Relaxed surfaces of AlClF4 (P21/c)

Miller indices refer to the conventional cell with roughly a = 6.8 Å, b = 5.0 Å, c = 5.0 Å, beta = 112.2°. A slab's termination, or an adsorbate's site, needn't be the most stable one. Unless it was free, the lattice is the bulk crystal's, which may come from another functional.

A (101) slab (8 Al, 8 Cl and 32 F atoms), relaxed in r2SCAN:
48
Lattice="5.1095 0 0 0 9.8097 0 0 0 28.2395" pbc="T T F"
F 2.697 6.698 7.154
F 0.629 3.255 7.882
Cl 0.498 0.542 8.599
Al 2.587 5.957 8.603
F 4.88 8.352 8.638
F 2.88 4.327 8.669
Cl 1.486 2.269 8.879
F 1.069 6.317 9.346
F 3.655 6.567 9.802
Al 0.009 7.599 10.194
F 2.705 1.019 10.298
F 1.495 8.51 10.681
F 4.042 8.745 11.049
Al 2.591 9.674 11.612
F 0.161 6.599 11.694
Cl 0.073 4.703 11.78
F 5.077 2.826 11.861
F 1.123 0.656 12.314
F 3.692 0.862 12.651
F 2.499 8.529 13.08
Al 0.032 1.697 13.314
Cl 2.604 6.693 13.319
F 2.689 4.777 13.536
F 1.479 2.576 13.969
F 4.033 2.767 14.27
F 0.134 0.566 14.704
Al 2.587 3.646 14.926
Cl 0.049 8.46 14.92
F 5.054 6.624 15.159
F 1.138 4.482 15.588
F 3.677 4.687 15.926
F 2.522 2.518 16.379
Cl 2.628 0.641 16.46
F 2.716 8.554 16.545
Al 0.036 5.479 16.627
F 1.488 6.408 17.19
F 4.05 6.643 17.559
F 0.15 4.325 17.941
Al 2.564 7.554 18.045
F 1.1 8.586 18.437
F 3.624 8.836 18.894
Cl 4.041 3.074 19.36
F 0.325 1.016 19.571
Cl 3.052 4.801 19.64
F 2.326 6.801 19.601
Al 0.032 9.196 19.637
F 3.183 2.088 20.358
F 0.142 8.455 21.085

A (100) slab (4 Al, 4 Cl and 16 F atoms), relaxed in r2SCAN with the first 10 atoms held:
24
Lattice="5.0445 0 0 0 5.1095 0 0 0 26.6411" pbc="T T F"
Al 2.621 0 11.509
F 4.012 1.145 11.497
F 1.49 1.41 11.497
Al 0.099 2.555 11.509
F 3.752 3.699 11.522
F 1.229 3.965 11.522
F 2.709 0.017 13.321
F 0.186 2.538 13.321
Cl 1.409 0 14.69
Cl 3.931 2.555 14.69
F 1.031 0.927 6.555
Cl 0.643 1.71 7.978
Cl 4.036 0.587 8.65
F 0.191 2.732 9.707
F 2.497 4.942 9.693
F 2.527 2.565 15.947
F 0.215 5.094 16.167
Al 2.723 2.556 17.686
F 4.024 1.384 17.844
F 3.902 3.85 17.86
F 1.575 1.252 17.981
F 1.451 3.732 18.002
Al 0.212 0.001 18.069
F 0.106 0.018 19.722
